Relaxed structures from a DFT study of these cases:
- GaCl3 adsorbed on a full inhibitor layer of (dimethylamino)trimethylsilane (bound by SiMe3(NMe2) → SiC5H14N* + ½ H2; 2.0 per nm²) on bare Mo(110)
- the reaction GaCl3 → GaCl2* + Cl* at a full inhibitor layer of (dimethylamino)trimethylsilane (bound by SiMe3(NMe2) → SiC5H14N* + ½ H2; 2.0 per nm²) on bare Mo(110)
- the reaction [C5H14NSi]* + GaCl3 → Cl* + [C5H14NSi]GaCl2* at a full inhibitor layer of (dimethylamino)trimethylsilane (bound by SiMe3(NMe2) → SiC5H14N* + ½ H2; 2.0 per nm²) on bare Mo(110)
- the reaction GaCl3 → GaCl2* + Cl* at a full inhibitor layer of (dimethylamino)trimethylsilane (bound by SiMe3(NMe2) → SiC5H14N* + ½ H2; 2.0 per nm²), less one molecule per cell, on bare Mo(110)

They can include metastable forms and reference structures, such as a clean host or a free molecule. Learned potentials proposed many of the starting structures, and made any amorphous part.

A slab (C10Cl3GaH28Mo88N2Si2), relaxed in r2SCAN+rVV10 with the first 44 atoms held:
134
Lattice="12.9631 0 0 -6.1003 11.8623 0 0 0 27.5" pbc="T T F"
Mo 6.482 0 6
Mo 9.15 0.539 6
Mo 11.819 1.078 6
Mo 1.525 1.618 6
Mo 4.194 2.157 6
Mo 6.863 2.696 6
Mo 9.532 3.235 6
Mo -0.762 3.774 6
Mo 1.906 4.314 6
Mo 4.575 4.853 6
Mo 7.244 5.392 6
Mo -3.05 5.931 6
Mo -0.381 6.47 6
Mo 2.288 7.01 6
Mo 4.957 7.549 6
Mo 7.625 8.088 6
Mo -2.669 8.627 6
Mo 0 9.166 6
Mo 2.669 9.706 6
Mo 5.338 10.245 6
Mo -4.957 10.784 6
Mo -2.288 11.323 6
Mo 0 0 8.223
Mo 2.669 0.539 8.223
Mo 5.338 1.078 8.223
Mo 8.007 1.618 8.223
Mo 10.676 2.157 8.223
Mo 0.381 2.696 8.223
Mo 3.05 3.235 8.223
Mo 5.719 3.774 8.223
Mo 8.388 4.314 8.223
Mo -1.906 4.853 8.223
Mo 0.763 5.392 8.223
Mo 3.431 5.931 8.223
Mo 6.1 6.47 8.223
Mo 8.769 7.01 8.223
Mo -1.525 7.549 8.223
Mo 1.144 8.088 8.223
Mo 3.813 8.627 8.223
Mo 6.482 9.166 8.223
Mo -3.813 9.706 8.223
Mo -1.144 10.245 8.223
Mo 1.525 10.784 8.223
Mo 4.194 11.323 8.223
Mo 9.149 0.543 10.441
Mo 6.871 2.725 10.443
Mo -0.773 3.753 10.449
Mo 4.571 4.85 10.45
Mo 2.291 6.999 10.432
Mo 7.62 8.098 10.417
Mo -2.292 11.321 10.44
Mo 11.815 1.086 10.469
Mo 1.527 1.626 10.459
Mo 4.195 2.14 10.461
Mo 9.535 3.244 10.469
Mo 1.897 4.304 10.467
Mo 7.242 5.4 10.469
Mo 9.894 5.912 10.467
Mo -0.381 6.467 10.477
Mo 4.961 7.555 10.46
Mo -2.67 8.626 10.462
Mo 0.008 9.165 10.462
Mo 2.672 9.703 10.48
Mo 5.343 10.236 10.45
Mo -4.941 10.798 10.465
Mo 0.37 11.854 10.462
Mo 0.08 0.096 12.59
Mo 5.328 1.097 12.575
Mo 7.984 1.648 12.564
Mo 3.019 3.304 12.6
Mo 5.714 3.79 12.576
Mo -1.954 4.829 12.599
Mo 0.775 5.434 12.585
Mo 3.461 5.971 12.579
Mo 6.117 6.455 12.584
Mo 8.791 6.957 12.581
Mo -1.567 7.547 12.614
Mo 1.119 8.068 12.642
Mo 3.78 8.548 12.622
Mo 6.521 9.201 12.565
Mo -3.813 9.706 12.577
Mo -1.142 10.181 12.592
Mo 4.258 11.286 12.649
Mo 2.688 0.529 12.699
Mo 10.678 2.131 12.655
Mo 0.395 2.682 12.677
Mo 1.535 10.826 12.654
Mo 8.33 4.253 12.832
C -2.708 6.511 14.334
C 1.56 3.243 14.541
Cl 4.953 9.645 14.533
Ga 8.998 0.477 14.569
H 2.654 3.556 14.625
H -2.157 5.541 14.574
Cl 0.432 9.64 14.577
H -2.054 7.261 14.837
H 4.936 0.409 15.013
H 1.08 4.103 15.039
H 12.611 0.155 15.1
N 2.825 0.606 15.086
H 6.465 6.999 15.085
H 4.355 2.082 15.23
N 8.433 4.47 15.258
H -2.676 10.459 15.334
H -4.435 10.703 15.322
H 6.317 4.671 15.356
C 4.177 1.041 15.506
H 10.438 3.8 15.566
Si 8.849 6.203 15.565
Si 1.544 1.763 15.68
H 6.941 3.041 15.673
H 7.513 8.28 15.656
C -3.486 11.119 15.664
H 9.193 2.573 15.763
C 7.117 4.107 15.84
C 7.289 7.217 15.773
C -0.056 0.83 15.912
C 9.432 3.616 15.946
H 12.081 1.538 16.02
H 4.32 0.923 16.588
Cl 9 0.097 16.726
H -0.014 0.23 16.827
H 6.917 7.058 16.792
H -3.479 11.156 16.763
H 7.097 4.302 16.921
H 9.409 3.779 17.029
C 9.669 6.386 17.247
H -2.314 5.911 17.306
C 2.044 2.325 17.401
H 2.925 2.969 17.397
H -3.153 7.456 17.435
H 1.219 2.904 17.827
H 2.233 1.489 18.081
H 9.047 5.999 18.059

A slab (C10Cl3GaH28Mo88N2Si2), relaxed in r2SCAN+rVV10 with the first 44 atoms held:
134
Lattice="12.9631 0 0 -6.1003 11.8623 0 0 0 27.5" pbc="T T F"
Mo 6.482 0 6
Mo 9.15 0.539 6
Mo 11.819 1.078 6
Mo 1.525 1.618 6
Mo 4.194 2.157 6
Mo 6.863 2.696 6
Mo 9.532 3.235 6
Mo -0.762 3.774 6
Mo 1.906 4.314 6
Mo 4.575 4.853 6
Mo 7.244 5.392 6
Mo -3.05 5.931 6
Mo -0.381 6.47 6
Mo 2.288 7.01 6
Mo 4.957 7.549 6
Mo 7.625 8.088 6
Mo -2.669 8.627 6
Mo 0 9.166 6
Mo 2.669 9.706 6
Mo 5.338 10.245 6
Mo -4.957 10.784 6
Mo -2.288 11.323 6
Mo 0 0 8.223
Mo 2.669 0.539 8.223
Mo 5.338 1.078 8.223
Mo 8.007 1.618 8.223
Mo 10.676 2.157 8.223
Mo 0.381 2.696 8.223
Mo 3.05 3.235 8.223
Mo 5.719 3.774 8.223
Mo 8.388 4.314 8.223
Mo -1.906 4.853 8.223
Mo 0.763 5.392 8.223
Mo 3.431 5.931 8.223
Mo 6.1 6.47 8.223
Mo 8.769 7.01 8.223
Mo -1.525 7.549 8.223
Mo 1.144 8.088 8.223
Mo 3.813 8.627 8.223
Mo 6.482 9.166 8.223
Mo -3.813 9.706 8.223
Mo -1.144 10.245 8.223
Mo 1.525 10.784 8.223
Mo 4.194 11.323 8.223
Mo 9.148 0.552 10.441
Mo -0.758 3.758 10.424
Mo 2.279 7.016 10.424
Mo 7.616 8.087 10.424
Mo -0.014 9.182 10.425
Mo 6.487 0.004 10.455
Mo 11.813 1.083 10.471
Mo 1.523 1.62 10.458
Mo 4.203 2.136 10.458
Mo 6.876 2.699 10.46
Mo 9.537 3.239 10.471
Mo 1.904 4.309 10.462
Mo 4.58 4.843 10.454
Mo 7.244 5.393 10.494
Mo 9.893 5.919 10.466
Mo -0.398 6.467 10.456
Mo 4.961 7.55 10.475
Mo -2.682 8.618 10.468
Mo 2.683 9.722 10.471
Mo 5.33 10.234 10.467
Mo -4.949 10.79 10.474
Mo -2.286 11.322 10.453
Mo -1.124 10.226 12.546
Mo 0.054 0.062 12.586
Mo 5.333 1.114 12.604
Mo 8.016 1.601 12.562
Mo 10.693 2.149 12.6
Mo 2.965 3.217 12.594
Mo 5.67 3.772 12.613
Mo -1.909 4.857 12.556
Mo 0.787 5.409 12.604
Mo 3.458 5.937 12.631
Mo 6.188 6.513 12.629
Mo 8.825 6.948 12.636
Mo -1.516 7.6 12.622
Mo 1.109 8.133 12.57
Mo 6.497 9.166 12.618
Mo -3.831 9.692 12.585
Mo 1.515 10.792 12.594
Mo 4.218 11.326 12.629
Mo 2.679 0.512 12.712
Mo 0.402 2.679 12.67
Mo 3.746 8.596 12.674
Mo 8.377 4.21 12.764
C -2.551 6.406 14.326
Cl 5.021 5.34 14.526
H -1.808 5.526 14.453
C 1.559 3.162 14.574
Ga 2.044 7.02 14.6
Cl 4.904 9.756 14.571
H 2.636 3.501 14.66
H -1.918 7.212 14.787
H 4.928 0.339 15.01
H 12.582 0.161 15.127
N 2.817 0.537 15.096
H 10.783 3.45 15.086
H 1.064 4.021 15.056
H 4.349 2.013 15.24
H 9.529 2.194 15.167
N 8.773 4.173 15.224
H -2.687 10.382 15.298
H -4.445 10.633 15.318
H 7.067 7.016 15.431
C 4.171 0.97 15.511
C 9.827 3.18 15.549
H 7.245 2.769 15.625
Si 1.558 1.699 15.722
Si 9.287 5.846 15.711
C -3.489 11.041 15.652
H 6.776 4.454 15.89
C -0.048 0.781 15.966
C 7.584 3.74 15.996
H 12.117 1.508 16.141
C 7.856 6.939 16.177
H 8.255 7.949 16.32
H 4.315 0.851 16.593
H 9.97 3.099 16.635
Cl 2.246 6.573 16.726
H 0.011 0.134 16.847
H -3.464 11.054 16.752
H 7.834 3.641 17.062
H -1.665 5.205 17.077
H 7.42 6.618 17.128
C -2.616 5.712 17.253
C 2.084 2.264 17.431
H 2.968 2.904 17.407
H -2.382 6.721 17.602
H 1.274 2.863 17.859
H 2.273 1.435 18.118
H 9.831 5.2 18.071

A slab (C10Cl3GaH28Mo88N2Si2), relaxed in r2SCAN+rVV10 with the first 44 atoms held:
134
Lattice="12.9631 0 0 -6.1003 11.8623 0 0 0 27.5" pbc="T T F"
Mo 6.482 0 6
Mo 9.15 0.539 6
Mo 11.819 1.078 6
Mo 1.525 1.618 6
Mo 4.194 2.157 6
Mo 6.863 2.696 6
Mo 9.532 3.235 6
Mo -0.762 3.774 6
Mo 1.906 4.314 6
Mo 4.575 4.853 6
Mo 7.244 5.392 6
Mo -3.05 5.931 6
Mo -0.381 6.47 6
Mo 2.288 7.01 6
Mo 4.957 7.549 6
Mo 7.625 8.088 6
Mo -2.669 8.627 6
Mo 0 9.166 6
Mo 2.669 9.706 6
Mo 5.338 10.245 6
Mo -4.957 10.784 6
Mo -2.288 11.323 6
Mo 0 0 8.223
Mo 2.669 0.539 8.223
Mo 5.338 1.078 8.223
Mo 8.007 1.618 8.223
Mo 10.676 2.157 8.223
Mo 0.381 2.696 8.223
Mo 3.05 3.235 8.223
Mo 5.719 3.774 8.223
Mo 8.388 4.314 8.223
Mo -1.906 4.853 8.223
Mo 0.763 5.392 8.223
Mo 3.431 5.931 8.223
Mo 6.1 6.47 8.223
Mo 8.769 7.01 8.223
Mo -1.525 7.549 8.223
Mo 1.144 8.088 8.223
Mo 3.813 8.627 8.223
Mo 6.482 9.166 8.223
Mo -3.813 9.706 8.223
Mo -1.144 10.245 8.223
Mo 1.525 10.784 8.223
Mo 4.194 11.323 8.223
Mo 9.147 0.542 10.447
Mo -0.774 3.74 10.434
Mo 4.571 4.835 10.433
Mo 7.609 8.101 10.422
Mo 5.346 10.235 10.42
Mo -2.292 11.318 10.441
Mo 6.47 -0.001 10.469
Mo 11.828 1.089 10.453
Mo 1.53 1.62 10.465
Mo 4.191 2.139 10.461
Mo 6.873 2.721 10.452
Mo 9.535 3.242 10.463
Mo 1.895 4.304 10.463
Mo 7.246 5.403 10.474
Mo 9.894 5.918 10.467
Mo -0.381 6.468 10.484
Mo 2.291 7.005 10.463
Mo 4.95 7.546 10.463
Mo -2.673 8.622 10.468
Mo 0 9.17 10.471
Mo 2.653 9.683 10.49
Mo -4.939 10.801 10.464
Mo 0.009 0.017 12.586
Mo 5.319 1.098 12.576
Mo 7.989 1.658 12.596
Mo 3.011 3.319 12.599
Mo 5.691 3.797 12.566
Mo -1.975 4.809 12.601
Mo 0.712 5.359 12.561
Mo 3.406 5.951 12.601
Mo 6.124 6.484 12.555
Mo 8.809 6.982 12.614
Mo -1.537 7.524 12.624
Mo 3.89 8.685 12.629
Mo 6.509 9.162 12.552
Mo -3.788 9.691 12.586
Mo -1.137 10.188 12.593
Mo 4.241 11.29 12.56
Mo 2.677 0.517 12.684
Mo 10.659 2.149 12.66
Mo 0.394 2.659 12.671
Mo 1.096 8.051 12.733
Mo 1.555 10.864 12.689
Mo 8.285 4.294 12.809
C -2.639 6.39 14.332
C 1.545 3.254 14.53
H -2.104 5.386 14.538
Ga 9.166 0.402 14.579
H 2.639 3.568 14.618
Cl 2.866 7.456 14.559
Cl 0.367 9.745 14.593
H -1.914 7.107 14.799
H 4.915 0.402 14.985
H 1.058 4.114 15.024
N 2.804 0.613 15.071
H 12.585 0.17 15.155
H 4.343 2.076 15.209
H 6.101 3.946 15.241
N 8.091 4.662 15.218
H 6.23 5.716 15.155
H -2.72 10.456 15.301
H -4.476 10.727 15.32
H 7.199 7.848 15.365
C 4.162 1.036 15.484
H 7.962 2.61 15.647
C 6.668 4.818 15.596
C -3.516 11.127 15.647
Si 1.538 1.78 15.679
H 9.607 3.246 15.695
Si 9.043 6.143 15.68
C -0.064 0.866 15.943
C 8.57 3.462 15.949
H 12.081 1.585 16.042
C 7.945 7.587 16.115
H 8.594 8.46 16.241
H 4.309 0.915 16.564
H 6.552 4.871 16.689
H -3.489 11.156 16.746
Cl 9.173 0.308 16.769
H -0.018 0.294 16.875
H 8.475 3.587 17.034
H -2.239 4.969 17.134
H 7.45 7.406 17.074
C -2.958 5.782 17.248
C 2.076 2.355 17.384
H 2.965 2.989 17.356
H -2.4 6.684 17.517
H 1.266 2.948 17.82
H 2.269 1.525 18.069
H 9.353 5.542 18.092
